Relaxed structures from a DFT study of SiH2I2 adsorbed on hydroxylated monoclinic ZrO2(-111), with 4.5 bridging OH per nm²

They can include metastable forms and reference structures, such as a clean host or a free molecule. Learned potentials proposed many of the starting structures, and made any amorphous part.

A slab (H14I2O78SiZr36), relaxed in r2SCAN+rVV10 with the first 45 atoms held:
131
Lattice="11.9703 0 0 -4.9808 11.1149 0 0 0 31" pbc="T T F"
H 0.136 2.003 5.001
H 6.455 5.707 5.001
H 0.808 9.414 5
H 7.439 2.711 5.131
H 1.79 6.416 5.131
H -3.862 10.115 5.135
O -0.314 2.757 5.399
O 6.005 6.461 5.4
O 0.357 10.167 5.4
O 7.946 3.331 5.665
O 2.297 7.037 5.664
O -3.355 10.739 5.665
O 10.665 0.424 6.316
O 5.014 4.129 6.315
O -0.636 7.834 6.316
O 4.149 0.677 6.63
O 8.146 0.699 6.563
Zr 9.684 2.355 6.648
O -1.501 4.382 6.631
O 2.496 4.404 6.561
Zr 4.033 6.059 6.648
O -3.155 8.109 6.562
O 4.819 8.087 6.63
Zr -1.617 9.764 6.647
Zr 3.741 2.632 7.046
Zr -1.91 6.337 7.046
Zr 4.411 10.042 7.046
Zr 6.226 0.108 7.101
Zr 0.575 3.813 7.1
Zr 6.894 7.518 7.101
O 1.75 2.014 7.175
O 8.07 5.719 7.178
O 2.42 9.424 7.178
Zr 0.501 0.4 7.405
Zr 6.821 4.106 7.405
Zr 1.17 7.811 7.405
O 5.89 2.14 7.743
O 0.24 5.845 7.743
O 6.559 9.55 7.743
O -0.659 2.231 8.026
O 5.661 5.936 8.027
O 0.011 9.641 8.027
O 8.57 3.07 8.241
O 2.919 6.775 8.241
O -2.731 10.48 8.24
O 3.805 3.016 8.995
O -1.853 6.73 8.975
O 4.466 10.423 8.988
O 6.684 0.189 9.326
O 1.04 3.896 9.314
O 7.344 7.609 9.309
O 0.245 0.322 9.545
O 6.555 4.018 9.544
O 0.917 7.726 9.548
Zr -0.098 5.733 9.829
Zr 6.231 9.449 9.843
Zr 5.555 2.033 9.871
O 4.245 0.464 10.012
O -1.407 4.167 9.994
O 4.914 7.877 10.022
Zr -0.281 2.346 10.169
Zr 6.042 6.039 10.157
Zr 0.391 9.745 10.182
Zr 8.618 3.557 10.255
Zr 2.977 7.267 10.272
Zr -2.679 10.972 10.26
O 9.745 1.726 10.416
O 4.096 5.438 10.447
O -1.557 9.139 10.422
Zr 8.423 0.159 10.585
Zr 2.799 3.846 10.589
Zr -2.884 7.576 10.566
O 1.782 1.885 10.896
O 8.092 5.586 10.86
O 2.462 9.274 10.901
O 7.308 1.993 11.104
O 1.646 5.689 11.085
O -3.999 9.414 11.1
O -1.15 6.566 11.409
O 5.211 10.302 11.439
O 4.546 2.884 11.486
O -0.213 2.857 12.192
O 6.098 6.548 12.188
O 0.453 10.263 12.195
O 8.986 3.66 12.38
O -2.309 11.074 12.389
O 3.35 7.341 12.475
O 8.092 0.045 12.692
O 2.502 3.8 12.705
O -3.209 7.469 12.667
Zr 1.514 1.794 13.034
Zr 7.865 5.474 13.016
Zr 2.195 9.182 13.046
O 0.872 7.606 13.076
O 6.558 3.894 13.199
Zr 1.978 5.79 13.225
O 0.273 0.197 13.272
Zr 7.748 2.091 13.311
Zr -1.104 6.987 13.341
Zr -3.504 9.518 13.319
Zr 5.256 10.702 13.373
Zr 4.606 3.257 13.489
O 9.841 1.536 13.747
O 5.814 1.492 13.783
Zr -1.366 3.551 13.788
O 0.13 5.221 13.787
Zr 5.126 7.374 13.765
O -1.469 8.942 13.766
O 6.51 8.934 13.774
Zr -0.673 10.968 13.782
O 3.317 1.759 14.1
O 4.011 5.333 14.147
O -2.329 5.46 14.094
O 4.003 9.179 14.133
O 0.399 2.616 14.746
O 6.814 6.331 14.668
O 1.041 9.945 14.744
O 8.641 3.122 14.993
O -2.628 10.559 15.019
O 2.383 6.779 15.162
H 0.922 3.176 15.334
H 6.645 5.773 15.446
H 1.914 0.177 15.466
H 8.145 3.76 15.523
H 1.519 10.353 15.472
H 4.699 6.765 15.843
H 1.81 7.205 15.812
H 2.649 4.49 15.939
Si 3.584 5.668 15.853
I 5.489 3.753 16.576
I 3.02 6.432 18.277

A slab (H14I2O78SiZr36), relaxed in r2SCAN+rVV10 with the first 45 atoms held:
131
Lattice="11.9703 0 0 -4.9808 11.1149 0 0 0 31" pbc="T T F"
H 0.136 2.003 5.001
H 6.455 5.707 5.001
H 0.808 9.414 5
H 7.439 2.711 5.131
H 1.79 6.416 5.131
H -3.862 10.115 5.135
O -0.314 2.757 5.399
O 6.005 6.461 5.4
O 0.357 10.167 5.4
O 7.946 3.331 5.665
O 2.297 7.037 5.664
O -3.355 10.739 5.665
O 10.665 0.424 6.316
O 5.014 4.129 6.315
O -0.636 7.834 6.316
O 4.149 0.677 6.63
O 8.146 0.699 6.563
Zr 9.684 2.355 6.648
O -1.501 4.382 6.631
O 2.496 4.404 6.561
Zr 4.033 6.059 6.648
O -3.155 8.109 6.562
O 4.819 8.087 6.63
Zr -1.617 9.764 6.647
Zr 3.741 2.632 7.046
Zr -1.91 6.337 7.046
Zr 4.411 10.042 7.046
Zr 6.226 0.108 7.101
Zr 0.575 3.813 7.1
Zr 6.894 7.518 7.101
O 1.75 2.014 7.175
O 8.07 5.719 7.178
O 2.42 9.424 7.178
Zr 0.501 0.4 7.405
Zr 6.821 4.106 7.405
Zr 1.17 7.811 7.405
O 5.89 2.14 7.743
O 0.24 5.845 7.743
O 6.559 9.55 7.743
O -0.659 2.231 8.026
O 5.661 5.936 8.027
O 0.011 9.641 8.027
O 8.57 3.07 8.241
O 2.919 6.775 8.241
O -2.731 10.48 8.24
O 3.794 3.008 8.992
O -1.855 6.713 8.989
O 4.48 10.425 8.985
O 6.682 0.199 9.316
O 1.035 3.901 9.319
O 7.354 7.605 9.32
O 0.24 0.315 9.546
O 6.567 4.02 9.545
O 0.906 7.719 9.545
Zr 5.537 2.035 9.839
Zr -0.083 5.74 9.848
Zr 6.23 9.44 9.867
O 4.244 0.465 10.023
O -1.403 4.172 10.009
O 4.912 7.879 10.012
Zr -0.272 2.334 10.158
Zr 6.038 6.046 10.171
Zr 0.387 9.748 10.168
Zr 8.634 3.58 10.258
Zr 2.968 7.257 10.261
Zr -2.686 10.961 10.265
O 9.741 1.74 10.445
O 4.091 5.431 10.41
O -1.561 9.133 10.409
Zr 8.447 0.133 10.56
Zr 2.779 3.865 10.603
Zr -2.877 7.568 10.588
O 1.785 1.873 10.879
O 8.094 5.582 10.891
O 2.446 9.28 10.87
O 7.303 1.993 11.088
O 1.654 5.695 11.116
O -3.999 9.401 11.111
O -1.116 6.585 11.447
O 4.563 2.909 11.46
O 5.213 10.311 11.462
O -0.207 2.854 12.173
O 6.091 6.551 12.184
O 0.434 10.215 12.19
O 8.968 3.684 12.444
O 3.327 7.364 12.392
O -2.329 11.059 12.397
O 8.094 0.034 12.652
O 2.447 3.744 12.698
O -3.209 7.457 12.693
Zr 1.547 1.77 13.034
Zr 2.177 9.175 13.022
Zr 7.821 5.513 13.052
O 0.227 0.201 13.236
Zr 7.684 2.039 13.152
O 6.612 3.862 13.323
Zr 2.128 5.792 13.339
O 0.926 7.578 13.284
Zr -3.579 9.496 13.336
Zr 4.594 3.26 13.426
Zr -1.074 6.968 13.391
Zr 5.231 10.722 13.444
Zr -1.257 3.594 13.74
O 5.824 1.445 13.761
O 0.172 5.198 13.789
O 4.186 5.229 13.773
Zr 4.969 7.281 13.783
O -1.474 8.923 13.786
O 6.456 8.927 13.766
Zr -0.693 10.933 13.786
O 9.634 1.652 13.893
O 3.338 1.739 14.113
O 3.965 9.199 14.103
O -2.347 5.438 14.159
O 0.423 2.591 14.695
O 6.695 6.35 14.719
O 1.054 9.976 14.756
O 3.027 6.86 15.022
O -2.682 10.538 15.017
H 1.566 10.578 15.309
H 0.195 1.992 15.423
H 6.582 5.693 15.431
H 1.854 0.121 15.51
H 2.585 7.6 15.454
H 8.06 1.184 15.905
O 9.783 3.324 15.977
H 9.372 4.184 16.164
I 10.831 0.181 16.656
Si 8.93 2.063 16.705
I 6.577 3.636 16.862
H 8.916 2.087 18.168

A slab (H14I2O78SiZr36), relaxed in r2SCAN+rVV10 with the first 45 atoms held:
131
Lattice="11.9703 0 0 -4.9808 11.1149 0 0 0 31" pbc="T T F"
H 0.136 2.003 5.001
H 6.455 5.707 5.001
H 0.808 9.414 5
H 7.439 2.711 5.131
H 1.79 6.416 5.131
H -3.862 10.115 5.135
O -0.314 2.757 5.399
O 6.005 6.461 5.4
O 0.357 10.167 5.4
O 7.946 3.331 5.665
O 2.297 7.037 5.664
O -3.355 10.739 5.665
O 10.665 0.424 6.316
O 5.014 4.129 6.315
O -0.636 7.834 6.316
O 4.149 0.677 6.63
O 8.146 0.699 6.563
Zr 9.684 2.355 6.648
O -1.501 4.382 6.631
O 2.496 4.404 6.561
Zr 4.033 6.059 6.648
O -3.155 8.109 6.562
O 4.819 8.087 6.63
Zr -1.617 9.764 6.647
Zr 3.741 2.632 7.046
Zr -1.91 6.337 7.046
Zr 4.411 10.042 7.046
Zr 6.226 0.108 7.101
Zr 0.575 3.813 7.1
Zr 6.894 7.518 7.101
O 1.75 2.014 7.175
O 8.07 5.719 7.178
O 2.42 9.424 7.178
Zr 0.501 0.4 7.405
Zr 6.821 4.106 7.405
Zr 1.17 7.811 7.405
O 5.89 2.14 7.743
O 0.24 5.845 7.743
O 6.559 9.55 7.743
O -0.659 2.231 8.026
O 5.661 5.936 8.027
O 0.011 9.641 8.027
O 8.57 3.07 8.241
O 2.919 6.775 8.241
O -2.731 10.48 8.24
O 3.796 3.022 8.981
O -1.853 6.71 8.999
O 4.468 10.414 8.991
O 6.684 0.185 9.309
O 1.025 3.905 9.324
O 7.367 7.612 9.328
O 0.244 0.316 9.545
O 6.559 4.02 9.545
O 0.913 7.724 9.547
Zr 5.554 2.026 9.841
Zr 6.238 9.441 9.847
Zr -0.093 5.745 9.867
O 4.244 0.461 10.007
O -1.408 4.167 10.041
O 4.92 7.88 10.013
Zr -0.293 2.346 10.178
Zr 6.046 6.053 10.167
Zr 0.392 9.745 10.169
Zr -2.678 10.959 10.247
Zr 8.607 3.547 10.252
Zr 2.97 7.263 10.265
O 9.73 1.723 10.407
O 4.101 5.436 10.417
O -1.559 9.137 10.412
Zr 8.421 0.151 10.582
Zr 2.776 3.881 10.569
Zr -2.858 7.562 10.615
O 1.779 1.883 10.866
O 8.105 5.573 10.883
O 2.452 9.277 10.891
O 7.282 1.975 11.096
O 1.665 5.702 11.121
O -3.994 9.415 11.131
O 4.514 2.869 11.429
O 5.246 10.327 11.447
O -1.087 6.589 11.483
O -0.246 2.769 12.229
O 6.108 6.56 12.182
O 0.469 10.251 12.184
O 8.939 3.606 12.38
O 3.359 7.374 12.402
O -2.326 11.088 12.385
O 8.1 0.046 12.678
O 2.449 3.762 12.683
O -3.222 7.459 12.71
Zr 1.559 1.778 12.97
Zr 7.813 5.475 13.01
Zr 2.184 9.18 13.044
O 6.547 3.863 13.198
Zr 7.683 2.045 13.324
O 0.968 7.511 13.294
Zr -3.518 9.509 13.33
O 0.3 0.217 13.432
Zr 4.572 3.262 13.367
Zr 2.234 5.793 13.361
Zr 5.279 10.68 13.388
Zr -1.069 6.993 13.461
O 4.231 5.239 13.728
O -1.457 8.943 13.665
O 5.793 1.471 13.807
Zr -1.513 3.474 13.773
Zr 5.021 7.306 13.792
O 6.519 8.917 13.848
Zr -0.669 10.968 13.78
O 9.804 1.503 13.879
O 0.192 5.053 13.912
O -2.353 5.438 14.029
O 3.305 1.758 14.108
O 4.015 9.205 14.086
O 6.718 6.261 14.749
O 1.015 9.951 14.74
O 0.555 2.746 14.795
O 8.506 3.133 14.996
O 3.198 6.912 15.024
O -2.52 10.492 15.045
H 8.052 3.862 15.432
H 1.982 4.803 15.395
H 7.241 6.766 15.38
H 0.759 9.24 15.352
H 2.068 0.111 15.529
Si 0.508 4.454 15.52
H 2.754 7.594 15.54
H 0.506 2.159 15.569
H -0.992 4.186 15.762
I -0.204 6.97 16.52
I 1.019 3.388 17.859

A slab (H14I2O78SiZr36), relaxed in r2SCAN+rVV10 with the first 45 atoms held:
131
Lattice="11.9703 0 0 -4.9808 11.1149 0 0 0 31" pbc="T T F"
H 0.136 2.003 5.001
H 6.455 5.707 5.001
H 0.808 9.414 5
H 7.439 2.711 5.131
H 1.79 6.416 5.131
H -3.862 10.115 5.135
O -0.314 2.757 5.399
O 6.005 6.461 5.4
O 0.357 10.167 5.4
O 7.946 3.331 5.665
O 2.297 7.037 5.664
O -3.355 10.739 5.665
O 10.665 0.424 6.316
O 5.014 4.129 6.315
O -0.636 7.834 6.316
O 4.149 0.677 6.63
O 8.146 0.699 6.563
Zr 9.684 2.355 6.648
O -1.501 4.382 6.631
O 2.496 4.404 6.561
Zr 4.033 6.059 6.648
O -3.155 8.109 6.562
O 4.819 8.087 6.63
Zr -1.617 9.764 6.647
Zr 3.741 2.632 7.046
Zr -1.91 6.337 7.046
Zr 4.411 10.042 7.046
Zr 6.226 0.108 7.101
Zr 0.575 3.813 7.1
Zr 6.894 7.518 7.101
O 1.75 2.014 7.175
O 8.07 5.719 7.178
O 2.42 9.424 7.178
Zr 0.501 0.4 7.405
Zr 6.821 4.106 7.405
Zr 1.17 7.811 7.405
O 5.89 2.14 7.743
O 0.24 5.845 7.743
O 6.559 9.55 7.743
O -0.659 2.231 8.026
O 5.661 5.936 8.027
O 0.011 9.641 8.027
O 8.57 3.07 8.241
O 2.919 6.775 8.241
O -2.731 10.48 8.24
O 3.793 3.02 8.993
O -1.852 6.705 8.984
O 4.477 10.461 8.969
O 6.676 0.212 9.312
O 1.041 3.892 9.331
O 7.349 7.587 9.301
O 0.243 0.323 9.549
O 6.577 4.032 9.54
O 0.906 7.725 9.542
Zr -0.082 5.734 9.849
Zr 6.221 9.434 9.836
Zr 5.544 2.06 9.854
O 4.246 0.471 10.019
O -1.401 4.166 10.014
O 4.906 7.875 9.968
Zr -0.255 2.331 10.192
Zr 6.031 6.046 10.175
Zr 2.965 7.272 10.249
Zr 0.376 9.759 10.159
Zr 8.634 3.573 10.262
Zr -2.688 10.975 10.267
O 4.089 5.451 10.434
O -1.551 9.126 10.417
Zr 8.416 0.164 10.54
O 9.758 1.737 10.475
Zr 2.784 3.851 10.624
Zr -2.88 7.56 10.561
O 1.819 1.868 10.921
O 8.097 5.576 10.913
O 2.42 9.315 10.859
O 7.315 2.013 11.121
O 1.661 5.704 11.115
O -4.019 9.373 11.066
O 4.6 2.962 11.44
O -1.118 6.592 11.433
O 5.12 10.227 11.409
O -0.148 2.935 12.183
O 6.123 6.624 12.193
O 0.448 10.296 12.228
O 3.356 7.431 12.371
O -2.307 10.939 12.353
O 9.023 3.689 12.468
O 8.097 0.092 12.664
O 2.474 3.777 12.738
O -3.192 7.507 12.665
O 0.179 0.208 12.876
Zr 2.225 9.207 13.011
Zr 1.588 1.698 13.114
Zr 7.851 5.521 13.065
O 0.913 7.632 13.137
O 6.61 3.855 13.207
Zr 7.889 2.098 13.256
Zr 2.107 5.844 13.306
Zr -3.637 9.51 13.254
Zr 5.25 10.747 13.32
Zr 4.607 3.44 13.413
Zr -1.066 7.037 13.367
Zr -1.167 3.659 13.748
O 4.172 5.349 13.736
O 9.822 1.604 13.8
O 3.583 1.694 13.773
Zr 4.969 7.34 13.768
O 6.462 9 13.825
Zr -0.731 10.813 13.792
O 0.206 5.29 13.855
O -2.272 5.527 14.029
O -1.598 8.956 14.012
O 3.988 9.245 14.108
O 6.14 1.475 14.323
O 0.432 2.567 14.674
O 6.69 6.345 14.713
O 1.07 9.849 14.733
O -2.977 11.041 14.714
O 2.968 6.935 14.982
H 6.682 5.786 15.5
H 2.508 7.633 15.459
H 1.534 10.162 15.514
H 1.875 0.183 15.643
H 0.786 2.559 15.598
Si 5.495 1.634 15.817
O 4.841 3.155 15.756
H 4.44 0.557 15.887
I 8.617 3.37 16.063
H 4.008 3.206 16.319
H 6.384 1.385 16.959
I 2.203 2.261 17.502
